Relaxed surfaces of ScMo2Nb3N6 (P-6)

Miller indices refer to the conventional cell with roughly a = 5.1 Å, c = 5.7 Å. A slab's termination, or an adsorbate's site, needn't be the most stable one. Unless it was free, the lattice is the bulk crystal's, which may come from another functional.

A (11-20) slab (10 Mo, 30 N, 15 Nb and 5 Sc atoms), relaxed in r2SCAN with the first 24 atoms held:
60
Lattice="5.709 0 0 0 8.7849 0 0 0 25.8984" pbc="T T F"
Sc 0 0 10.84
Mo 2.855 0 10.84
Nb 0 2.928 10.84
Nb 2.855 2.928 10.84
Mo 0 5.857 10.84
Nb 2.855 5.857 10.84
N 1.464 0.002 12.546
N 4.245 0.002 12.546
N 1.464 2.914 12.525
N 4.245 2.914 12.525
N 1.464 5.869 12.522
N 4.245 5.869 12.522
Mo 0 1.464 13.376
Nb 2.855 1.464 13.376
Sc 0 4.392 13.376
Mo 2.855 4.392 13.376
Nb 0 7.321 13.376
Nb 2.855 7.321 13.376
N 1.464 1.476 15.058
N 4.245 1.476 15.058
N 1.464 4.394 15.082
N 4.245 4.394 15.082
N 1.464 7.307 15.061
N 4.245 7.307 15.061
N 1.381 0.015 7.678
N 4.328 0.015 7.678
N 1.479 2.878 7.667
N 4.23 2.878 7.667
N 1.497 5.878 7.654
N 4.212 5.878 7.654
Sc 0 4.381 8.01
Mo 0 1.478 8.286
Nb 2.855 1.469 8.264
Mo 2.855 4.398 8.32
Nb 0 7.287 8.251
Nb 2.855 7.307 8.272
N 1.454 1.476 10.003
N 4.255 1.476 10.003
N 1.474 4.397 10.019
N 4.235 4.397 10.019
N 1.456 7.301 9.999
N 4.253 7.301 9.999
Nb 0 2.93 15.913
Nb 2.855 2.928 15.909
Mo 0 5.854 15.93
Nb 2.855 5.859 15.909
Sc 0 8.782 15.902
Mo 2.855 8.782 15.926
N 1.501 0.002 17.645
N 4.208 0.002 17.645
N 1.456 2.909 17.613
N 4.253 2.909 17.613
N 1.44 5.876 17.62
N 4.269 5.876 17.62
Mo 0 1.445 18.31
Mo 2.855 4.4 18.336
Nb 2.855 1.493 18.447
Nb 0 7.36 18.38
Sc 0 4.375 18.522
Nb 2.855 7.292 18.451

A (10-10) slab (6 Mo, 18 N, 9 Nb and 3 Sc atoms), relaxed in r2SCAN with the first 12 atoms held:
36
Lattice="5.072 0 0 0 5.709 0 0 0 26.615" pbc="T T F"
Mo 0 0 11.842
Nb 0 2.855 11.842
N 1.682 1.464 11.855
N 1.682 4.245 11.855
Nb 2.536 0 13.307
N 4.221 1.464 13.293
Nb 2.536 2.855 13.307
N 4.221 4.245 13.293
Sc 0 0 14.771
N 1.706 1.464 14.773
Mo 0 2.855 14.771
N 1.706 4.245 14.773
Nb 2.6 2.855 7.503
Mo 2.626 0 7.625
N 4.062 1.428 7.6
N 4.062 4.281 7.6
Nb 5.06 0 8.871
N 1.655 1.477 8.883
Nb 5.045 2.855 8.904
N 1.655 4.232 8.883
Sc 2.538 0 10.393
N 4.25 1.465 10.389
Mo 2.525 2.855 10.379
N 4.25 4.244 10.389
Mo 2.529 0 16.239
N 4.227 1.452 16.235
Nb 2.54 2.855 16.215
N 4.227 4.257 16.235
Nb 5.023 0 17.729
N 1.674 1.431 17.702
Nb 0.018 2.855 17.716
N 1.674 4.278 17.702
N 4.106 1.454 19.005
Mo 2.675 2.855 18.964
N 4.106 4.255 19.005
Sc 2.626 0 19.226

A (11-21) slab (10 Mo, 30 N, 15 Nb and 5 Sc atoms), relaxed in r2SCAN with the first 24 atoms held:
60
Lattice="7.6366 0 0 2.5837 7.1863 0 0 0 25.5456" pbc="T T F"
N 4.811 1.576 10.959
N 3.113 3.993 10.956
N 9.063 6.375 10.978
Sc 2.584 1.817 11.143
Nb 8.536 4.212 11.143
Mo 6.852 6.608 11.143
N 0.922 0.65 12.107
N 6.89 3.038 12.088
N 5.192 5.455 12.085
Nb 6.402 0.922 12.302
Mo 4.718 3.317 12.302
Nb 3.033 5.713 12.302
N 3.111 2.189 13.296
N 9.079 4.577 13.277
N 7.381 6.994 13.274
Nb 2.584 0.027 13.46
Mo 0.899 2.422 13.46
Sc 6.852 4.818 13.46
N 6.876 1.27 14.403
N 5.19 3.651 14.425
N 3.522 6.039 14.406
Nb 4.718 1.527 14.619
Nb 3.033 3.923 14.619
Mo 8.986 6.318 14.619
N 2.548 1.799 7.703
N 8.49 4.127 7.673
N 6.749 6.569 7.666
Nb 8.104 2.154 7.763
Mo 6.417 4.519 7.834
Nb 4.736 6.868 7.762
N 6.547 1.05 8.657
Nb 4.293 1.223 8.742
N 4.809 3.389 8.686
N 3.194 5.783 8.666
Sc 8.621 6.057 8.663
Mo 2.608 3.627 8.753
N 2.631 0.048 9.793
N 0.939 2.46 9.798
N 6.883 4.844 9.823
Mo 0.452 0.317 10.022
Nb 6.394 2.703 10.014
Nb 4.71 5.103 10.018
N 3.145 0.396 15.58
N 1.443 2.831 15.574
N 7.395 5.199 15.625
Sc 0.906 0.636 15.698
Nb 6.843 3.029 15.765
Mo 5.152 5.408 15.781
N 5.182 1.841 16.786
N 3.495 4.258 16.793
N 9.427 6.62 16.77
Mo 3.01 2.13 16.883
Nb 8.97 4.475 16.989
Nb 7.266 6.923 16.983
N 1.39 1.02 17.79
N 7.385 3.29 17.803
N 5.605 5.833 17.794
Mo 7.048 1.289 17.915
Nb 3.606 6.217 17.972
Sc 5.338 3.739 18.106

A (12-30) slab (14 Mo, 42 N, 21 Nb and 7 Sc atoms), relaxed in r2SCAN with the first 32 atoms held:
84
Lattice="5.709 0 0 0 13.4191 0 0 0 26.5068" pbc="T T F"
N 1.464 2.247 11.298
N 4.245 2.247 11.298
Mo 0 6.71 11.309
Nb 2.855 6.71 11.309
Nb 0 3.834 11.863
Nb 2.855 3.834 11.863
N 1.464 12.765 11.859
N 4.245 12.765 11.859
Sc 0 0.959 12.416
Mo 2.855 0.959 12.416
N 1.464 9.909 12.431
N 4.245 9.909 12.431
N 1.464 7.039 12.958
N 4.245 7.039 12.958
Mo 0 11.502 12.969
Nb 2.855 11.502 12.969
N 1.464 4.139 13.52
N 4.245 4.139 13.52
Nb 0 8.627 13.523
Nb 2.855 8.627 13.523
N 1.464 1.283 14.091
N 4.245 1.283 14.091
Sc 0 5.751 14.076
Mo 2.855 5.751 14.076
Mo 0 2.876 14.63
Nb 2.855 2.876 14.63
N 1.464 11.832 14.618
N 4.245 11.832 14.618
Nb 0 0 15.183
Nb 2.855 0 15.183
N 1.464 8.931 15.18
N 4.245 8.931 15.18
N 1.417 8.987 7.663
N 4.292 8.987 7.663
Nb 2.855 10.38 8
Mo 0 10.328 8.109
N 1.49 6.105 8.186
N 4.219 6.105 8.186
Nb 2.855 7.565 8.524
Nb 0 7.555 8.55
N 1.479 3.193 8.75
N 4.23 3.193 8.75
Sc 0 4.723 8.896
Mo 2.855 4.77 9.124
N 1.399 0.384 9.296
N 4.31 0.384 9.296
Nb 2.855 1.944 9.606
Mo 0 1.965 9.641
N 1.473 10.901 9.602
N 4.236 10.901 9.602
Nb 0 12.544 10.129
N 1.457 7.963 10.222
N 4.252 7.963 10.222
Nb 2.855 12.521 10.197
Mo 2.855 9.605 10.746
N 1.47 5.114 10.779
N 4.239 5.114 10.779
Sc 0 9.584 10.769
Sc 0 10.548 15.718
Mo 2.855 10.55 15.745
N 1.453 6.079 15.75
N 4.256 6.079 15.75
N 1.436 3.207 16.346
N 4.273 3.207 16.346
Mo 0 7.692 16.295
Nb 2.855 7.685 16.264
N 1.445 0.284 16.829
N 4.264 0.284 16.829
Nb 2.855 4.794 16.903
Nb 0 4.867 16.918
Mo 2.855 1.833 17.27
Sc 0 1.885 17.437
N 1.499 10.89 17.422
N 4.21 10.89 17.422
Mo 0 12.425 17.838
N 1.425 8.063 17.938
N 4.284 8.063 17.938
Nb 2.855 12.502 17.948
N 1.458 5.355 18.424
N 4.251 5.355 18.424
Nb 0 9.658 18.428
Nb 2.855 9.572 18.483
Mo 2.855 6.757 18.841
Sc 0 6.685 19.111

A (21-30) slab (14 Mo, 42 N, 21 Nb and 7 Sc atoms), relaxed in r2SCAN with the first 32 atoms held:
84
Lattice="5.709 0 0 0 13.4191 0 0 0 26.528" pbc="T T F"
N 1.464 3.513 11.346
N 4.245 3.513 11.346
Sc 0 12.461 11.33
Mo 2.855 12.461 11.33
Nb 0 1.917 11.884
Nb 2.855 1.917 11.884
N 1.464 6.377 11.875
N 4.245 6.377 11.875
Mo 0 4.793 12.437
Nb 2.855 4.793 12.437
N 1.464 9.279 12.431
N 4.245 9.279 12.431
Sc 0 7.668 12.991
Mo 2.855 7.668 12.991
N 1.464 12.14 13.006
N 4.245 12.14 13.006
N 1.464 1.585 13.535
N 4.245 1.585 13.535
Nb 0 10.544 13.544
Nb 2.855 10.544 13.544
Mo 0 0 14.097
Nb 2.855 0 14.097
N 1.464 4.487 14.091
N 4.245 4.487 14.091
Sc 0 2.876 14.651
Mo 2.855 2.876 14.651
N 1.464 7.347 14.666
N 4.245 7.347 14.666
Nb 0 5.751 15.204
Nb 2.855 5.751 15.204
N 1.464 10.211 15.196
N 4.245 10.211 15.196
N 1.469 10.208 7.678
N 4.24 10.208 7.678
Sc 0 8.754 7.926
Mo 2.855 8.887 8.133
N 1.395 13.091 8.224
N 4.314 13.091 8.224
Nb 0 11.556 8.526
Nb 2.855 11.607 8.569
N 1.475 2.476 8.759
N 4.234 2.476 8.759
Mo 0 1.006 9.124
Nb 2.855 1.009 9.094
N 1.483 5.405 9.295
N 4.226 5.405 9.295
Sc 0 3.845 9.472
Mo 2.855 3.826 9.685
N 1.433 8.291 9.651
N 4.276 8.291 9.651
Nb 0 6.621 10.207
Nb 2.855 6.653 10.18
N 1.462 11.18 10.232
N 4.247 11.18 10.232
N 1.453 0.655 10.792
N 4.256 0.655 10.792
Mo 0 9.56 10.771
Nb 2.855 9.59 10.789
Mo 0 8.609 15.765
Nb 2.855 8.622 15.751
N 1.465 13.127 15.751
N 4.244 13.127 15.751
Sc 0 11.499 16.282
Mo 2.855 11.479 16.309
N 1.485 2.556 16.406
N 4.224 2.556 16.406
Nb 2.855 0.926 16.91
Nb 0 0.951 16.948
N 1.465 5.427 16.854
N 4.244 5.427 16.854
Mo 0 3.898 17.255
Nb 2.855 3.902 17.407
N 1.443 8.295 17.43
N 4.266 8.295 17.43
Mo 2.855 6.729 17.872
N 1.488 11.107 17.971
N 4.221 11.107 17.971
Sc 0 6.643 18.068
Nb 0 9.58 18.444
N 1.422 0.365 18.457
N 4.287 0.365 18.457
Nb 2.855 9.534 18.519
Mo 0 12.39 18.893
Nb 2.855 12.408 19.006

A (11-22) slab (12 Mo, 36 N, 18 Nb and 6 Sc atoms), relaxed in r2SCAN with the first 24 atoms held:
72
Lattice="7.6366 0 0 0 8.7849 0 0 0 24.7309" pbc="T T F"
Mo 6.402 0 11.242
Mo 2.584 1.464 11.242
Nb 6.402 2.928 11.242
Sc 2.584 4.392 11.242
Nb 6.402 5.857 11.242
Nb 2.584 7.321 11.242
N 0.372 1.476 11.527
N 0.356 4.394 11.545
N 0.37 7.307 11.529
N 4.229 0.002 11.593
N 4.243 2.914 11.578
N 4.246 5.869 11.575
Sc 0.899 0 13.138
Nb 4.718 1.464 13.138
Nb 0.899 2.928 13.138
Mo 4.718 4.392 13.138
Mo 0.899 5.857 13.138
Nb 4.718 7.321 13.138
N 6.309 0.002 13.441
N 6.323 2.914 13.425
N 6.325 5.869 13.422
N 2.561 1.476 13.471
N 2.545 4.394 13.489
N 2.559 7.307 13.473
Sc 6.078 4.39 7.42
Mo 2.181 0.001 7.548
Nb 2.13 2.936 7.489
Nb 2.15 5.853 7.507
Nb 5.894 7.384 7.504
Mo 5.914 1.392 7.583
N 3.836 1.484 7.742
N 0.04 2.915 7.802
N 3.753 4.416 7.824
N 0.032 5.868 7.814
N 3.813 7.312 7.751
N 7.604 8.782 7.856
Nb 0.454 1.463 9.346
Nb 4.274 2.954 9.321
Mo 0.46 4.392 9.345
Mo 4.278 5.851 9.333
Nb 0.442 7.32 9.338
Sc 4.259 8.782 9.372
N 2.081 2.921 9.604
N 2.082 5.87 9.605
N 2.053 8.783 9.643
N 5.943 1.473 9.685
N 5.936 4.397 9.652
N 5.93 7.304 9.664
Sc 6.874 4.393 14.989
Nb 3.046 5.855 15.043
Mo 2.996 0 15.062
Mo 6.805 1.454 15.064
Nb 3.037 2.925 15.053
Nb 6.829 7.338 15.055
N 4.635 1.455 15.346
N 0.874 2.902 15.339
N 4.644 4.382 15.316
N 0.892 5.885 15.333
N 4.633 7.328 15.342
N 0.829 8.784 15.395
Mo 1.415 4.4 16.825
Nb 1.334 1.508 16.907
Nb 5.293 2.976 16.903
Mo 5.297 5.808 16.86
Nb 1.366 7.266 16.916
Sc 5.102 8.753 17.026
N 6.703 4.426 17.144
N 2.856 5.844 17.137
N 2.763 0.01 17.17
N 6.672 1.533 17.165
N 2.826 2.928 17.151
N 6.676 7.203 17.154
